Relaxed structures: P42/mnm ZnF2(100) on C2/c LuNbO4(110)

4 cells of ZnF2(100) on 2 of LuNbO4(110), with [001] along [1-10]; the film is strained by +3.7% and −1.9% in the plane and −1.1% along its normal. The learned potential PET-MAD placed the film on the substrate, for up to three pairs of terminations. DFT then relaxed up to 6 Å on each side of the interface, with the rest of the substrate held and the rest of the film rigid, and the same atoms of each slab alone.

The interface (64 F, 16 Lu, 16 Nb, 64 O and 32 Zn atoms), relaxed in r2SCAN+rVV10:
192
Lattice="-2.3364 5.9421 0 -7.7014 -5.9421 0 0 0 50.4" pbc="T T F"
O -6.179 -0.088 6.601
O -1.161 -0.088 6.601
Lu -7.576 -1.725 7.134
Lu -2.557 -1.725 7.134
O -6.718 -3.754 7.219
O -4.036 2.189 7.219
O -6.474 2.716 7.537
O -1.455 2.716 7.537
Nb -7.928 -5.079 7.867
Nb -5.246 0.863 7.867
O -8.918 -0.456 8.22
O -3.899 -0.456 8.22
O -6.52 -1.672 8.892
O -3.837 4.271 8.892
Nb -5.32 -3.134 9.024
Nb -2.637 2.808 9.024
O -6.373 0.99 9.462
O -1.354 0.99 9.462
O -6.509 -4.338 9.912
O -3.826 1.604 9.912
O -4.173 -2.398 10.29
Lu -7.922 -0.463 10.306
Lu -2.903 -0.463 10.306
O -1.491 3.544 10.29
Lu -8.068 -3.948 11.485
O -6.819 -2.035 11.501
Lu -5.386 1.994 11.485
O -4.136 3.907 11.501
O -9.453 -0.109 11.919
O -4.435 -0.109 11.919
O -6.944 0.505 12.215
O -1.925 0.505 12.215
Nb -5.581 -1.422 12.72
Nb -2.899 4.52 12.72
O -4.37 -2.797 13.023
O -1.688 3.146 13.023
O -6.966 -3.868 13.439
O -4.283 2.074 13.439
Nb -8.091 0.7 13.741
Nb -3.072 0.7 13.741
O -6.728 -1.228 14.246
O -1.71 -1.228 14.246
O -9.238 -0.614 14.542
O -4.219 -0.614 14.542
Lu -8.264 -2.716 14.956
O -6.88 1.321 15.003
O -1.861 1.321 15.003
Lu -5.581 3.226 14.956
O -7.139 -4.277 16.1
Lu -5.755 -0.239 16.147
Lu -0.736 -0.239 16.147
O -4.456 1.666 16.1
O -4.781 -2.341 16.561
O -2.098 3.601 16.561
O -7.29 -1.727 16.856
O -2.271 -1.727 16.856
Nb -5.928 -3.655 17.362
Nb -3.245 2.288 17.362
O -7.053 0.913 17.664
O -2.034 0.913 17.664
O -9.648 -0.159 18.08
O -4.629 -0.159 18.08
Nb -8.437 -1.533 18.383
Nb -3.418 -1.533 18.383
O -7.074 -3.46 18.888
O -4.392 2.482 18.888
O -4.564 -2.838 19.178
O -1.879 3.089 19.177
O -7.221 -0.91 19.639
O -2.21 -0.915 19.642
Lu -5.93 0.996 19.594
Lu -0.917 0.984 19.593
O -2.143 5.346 20.73
Lu -6.108 -2.481 20.783
O -4.831 -0.56 20.802
Lu -3.411 3.467 20.783
O -7.501 1.408 21.11
O -2.48 1.372 21.167
O -7.652 -3.963 21.514
O -4.981 2.027 21.546
Nb -8.62 0.097 21.965
Nb -3.601 0.098 22.045
O -7.497 -1.396 22.277
O -2.442 -1.358 22.295
O -5.081 -2.431 22.837
O -2.373 3.445 22.815
Nb -1.056 2.116 23.084
Nb -6.094 2.18 23.086
O -7.477 -5.712 23.417
O -4.795 0.327 23.518
O -7.289 0.834 23.616
O -2.211 0.806 23.767
Lu -6.319 -1.103 24.04
Lu -3.585 4.716 24.1
O -7.744 -3.08 24.536
O -5.216 3.081 24.547
F -2.376 3.567 25.613
F -5.193 -1.693 25.784
F -0.807 0.029 25.905
F -6.245 0.783 25.909
Zn -8.263 -3.951 26.191
Zn -6.016 2.859 26.285
Zn -9.303 -1.024 26.762
Zn -4.68 0.08 26.753
F -3.12 -0.947 27.194
F -7.762 -2.237 27.256
F -8.793 0.753 27.253
F -4.406 2.005 27.306
F -1.686 1.494 27.849
F -4.826 -3.157 27.93
F -5.978 -0.232 28.224
F -2.81 4.375 28.178
Zn -6.442 -2.044 28.819
Zn -2.004 -0.399 28.77
Zn -7.552 0.993 28.795
Zn -3.21 2.521 28.827
F -7.996 -0.815 29.637
F -3.511 0.669 29.629
F -6.752 -3.796 29.66
F -4.703 3.681 29.67
F -5.149 -1.577 30.295
F -0.726 -0.016 30.254
F -6.306 1.425 30.278
F -1.874 2.897 30.271
Zn -8.089 -4.194 31.123
Zn -3.654 -2.709 31.123
Zn -9.257 -1.223 31.123
Zn -4.823 0.263 31.123
F -7.816 -2.401 32.042
F -3.381 -0.916 32.042
F -8.984 0.57 32.042
F -4.549 2.055 32.042
F -5.014 -3.143 32.52
F -6.182 -0.172 32.52
F -1.748 1.314 32.52
F -2.916 4.285 32.52
Zn -6.456 -1.966 33.438
Zn -2.021 -0.48 33.438
Zn -7.625 1.005 33.438
Zn -3.19 2.491 33.438
F -6.727 -3.76 34.359
F -7.895 -0.789 34.359
F -3.46 0.697 34.359
F -4.628 3.668 34.359
F -5.095 -1.531 34.833
F -0.66 -0.045 34.833
F -6.263 1.44 34.833
F -1.828 2.926 34.833
Zn -8.089 -4.194 35.754
Zn -3.654 -2.709 35.754
Zn -9.257 -1.223 35.754
Zn -4.823 0.263 35.754
F -7.816 -2.401 36.673
F -3.381 -0.916 36.673
F -8.984 0.57 36.673
F -4.549 2.055 36.673
F -5.014 -3.143 37.151
F -6.182 -0.172 37.151
F -1.748 1.314 37.151
F -2.916 4.285 37.151
Zn -6.456 -1.966 38.069
Zn -2.021 -0.48 38.069
Zn -7.625 1.005 38.069
Zn -3.19 2.491 38.069
F -6.743 -3.762 38.969
F -7.911 -0.79 38.969
F -3.476 0.695 38.969
F -4.644 3.666 38.969
F -5.111 -1.537 39.486
F -0.676 -0.052 39.486
F -6.28 1.434 39.486
F -1.845 2.919 39.486
Zn -8.087 -4.192 40.385
Zn -3.652 -2.706 40.385
Zn -9.255 -1.22 40.385
Zn -4.82 0.265 40.385
F -7.77 -2.378 41.263
F -3.335 -0.892 41.263
F -8.938 0.593 41.263
F -4.504 2.079 41.263
F -4.898 -3.124 41.869
F -6.066 -0.153 41.869
F -1.632 1.332 41.869
F -2.8 4.303 41.869
Zn -6.52 -1.939 42.745
Zn -2.085 -0.453 42.745
Zn -7.688 1.032 42.745
Zn -3.254 2.518 42.745
F -6.478 -3.608 43.695
F -7.646 -0.637 43.695
F -3.211 0.848 43.695
F -4.38 3.82 43.695

The strained slab of P42/mnm ZnF2(100) alone (64 F and 32 Zn atoms), relaxed in r2SCAN+rVV10:
96
Lattice="-2.3364 5.9421 0 -7.7014 -5.9421 0 0 0 32" pbc="T T F"
F -4.856 -1.367 6.913
F -0.421 0.118 6.914
F -6.024 1.605 6.913
F -1.59 3.089 6.914
Zn -8.174 -4.161 7.865
Zn -3.739 -2.674 7.865
Zn -9.342 -1.189 7.865
Zn -4.907 0.297 7.865
F -7.691 -2.384 8.724
F -3.254 -0.897 8.724
F -8.858 0.588 8.723
F -4.422 2.074 8.723
F -4.971 -3.12 9.346
F -6.139 -0.149 9.347
F -1.705 1.337 9.346
F -2.873 4.307 9.346
Zn -6.465 -1.965 10.22
Zn -2.03 -0.479 10.22
Zn -7.633 1.006 10.22
Zn -3.198 2.492 10.22
F -6.76 -3.769 11.11
F -7.927 -0.798 11.111
F -3.492 0.688 11.11
F -4.661 3.659 11.111
F -5.123 -1.533 11.633
F -0.688 -0.047 11.633
F -6.292 1.437 11.634
F -1.857 2.923 11.633
Zn -8.099 -4.195 12.529
Zn -3.664 -2.709 12.529
Zn -9.267 -1.224 12.529
Zn -4.832 0.262 12.529
F -7.826 -2.402 13.448
F -3.391 -0.916 13.448
F -8.994 0.569 13.448
F -4.559 2.055 13.448
F -5.024 -3.144 13.926
F -6.192 -0.173 13.926
F -1.757 1.313 13.926
F -2.926 4.284 13.926
Zn -6.466 -1.966 14.845
Zn -2.031 -0.481 14.845
Zn -7.634 1.005 14.845
Zn -3.2 2.49 14.845
F -6.736 -3.76 15.766
F -7.905 -0.789 15.766
F -3.47 0.696 15.766
F -4.638 3.667 15.766
F -5.104 -1.531 16.239
F -0.67 -0.046 16.239
F -6.273 1.44 16.239
F -1.838 2.925 16.239
Zn -8.099 -4.195 17.16
Zn -3.664 -2.709 17.16
Zn -9.267 -1.224 17.16
Zn -4.832 0.262 17.16
F -7.826 -2.402 18.079
F -3.391 -0.916 18.079
F -8.994 0.569 18.079
F -4.559 2.055 18.079
F -5.024 -3.144 18.557
F -6.192 -0.173 18.557
F -1.757 1.313 18.557
F -2.926 4.284 18.557
Zn -6.466 -1.966 19.476
Zn -2.031 -0.481 19.476
Zn -7.634 1.005 19.476
Zn -3.2 2.49 19.476
F -6.753 -3.762 20.375
F -7.921 -0.791 20.375
F -3.486 0.694 20.375
F -4.654 3.666 20.375
F -5.121 -1.538 20.892
F -0.686 -0.052 20.892
F -6.289 1.433 20.892
F -1.855 2.919 20.892
Zn -8.097 -4.192 21.791
Zn -3.662 -2.707 21.791
Zn -9.265 -1.221 21.791
Zn -4.83 0.264 21.791
F -7.78 -2.379 22.669
F -3.345 -0.893 22.669
F -8.948 0.592 22.669
F -4.513 2.078 22.669
F -4.908 -3.125 23.275
F -6.076 -0.154 23.275
F -1.642 1.332 23.275
F -2.81 4.303 23.275
Zn -6.53 -1.939 24.151
Zn -2.095 -0.454 24.151
Zn -7.698 1.032 24.151
Zn -3.264 2.517 24.151
F -6.488 -3.609 25.101
F -7.656 -0.638 25.101
F -3.221 0.848 25.101
F -4.39 3.819 25.101
